Relaxed structures: Fm-3m Xe(111) on P-3m1 Ge2Sb2Te5(0001)

1 cell of Xe(111) on 1 of Ge2Sb2Te5(0001), with [01-1] along [11-20]; the film is strained by −2.0% and −2.0% in the plane and +1.2% along its normal. The learned potential PET-MAD placed the film on the substrate, for up to three pairs of terminations. DFT then relaxed up to 6 Å on each side of the interface, with the rest of the substrate held and the rest of the film rigid, and the same atoms of each slab alone.

The interface (Ge4Sb4Te10Xe6), relaxed in r2SCAN+rVV10:
24
Lattice="4.2433 0 0 -2.1216 3.6748 0 0 0 67.2" pbc="T T F"
Te 2.125 1.227 6.96
Sb 0.006 0.004 8.666
Te 0.002 2.452 10.682
Ge 2.122 1.225 12.342
Te 0 0 14.06
Ge 0 2.45 15.779
Te 2.122 1.225 17.439
Sb 0 0 19.468
Te 0 2.45 21.171
Te 2.122 1.225 24.281
Sb 0 0 25.983
Te 0 2.45 28.013
Ge 2.122 1.225 29.672
Te 0 0 31.391
Ge 0 2.45 33.11
Te 2.139 1.215 34.792
Sb 4.22 0.013 36.806
Te 0.015 2.442 38.514
Xe 2.079 1.26 42.162
Xe 4.185 0.088 45.774
Xe 2.065 1.314 49.361
Xe -0.057 2.539 52.937
Xe 4.186 0.079 56.586
Xe 2.064 1.309 60.212

The strained slab of Fm-3m Xe(111) alone (Xe6), relaxed in r2SCAN+rVV10:
6
Lattice="4.2433 0 0 -2.1216 3.6748 0 0 0 32" pbc="T T F"
Xe -0.026 2.546 6.959
Xe -0.046 0.089 10.574
Xe 2.066 1.314 14.189
Xe -0.056 2.539 17.765
Xe 4.187 0.078 21.414
Xe 2.065 1.308 25.041
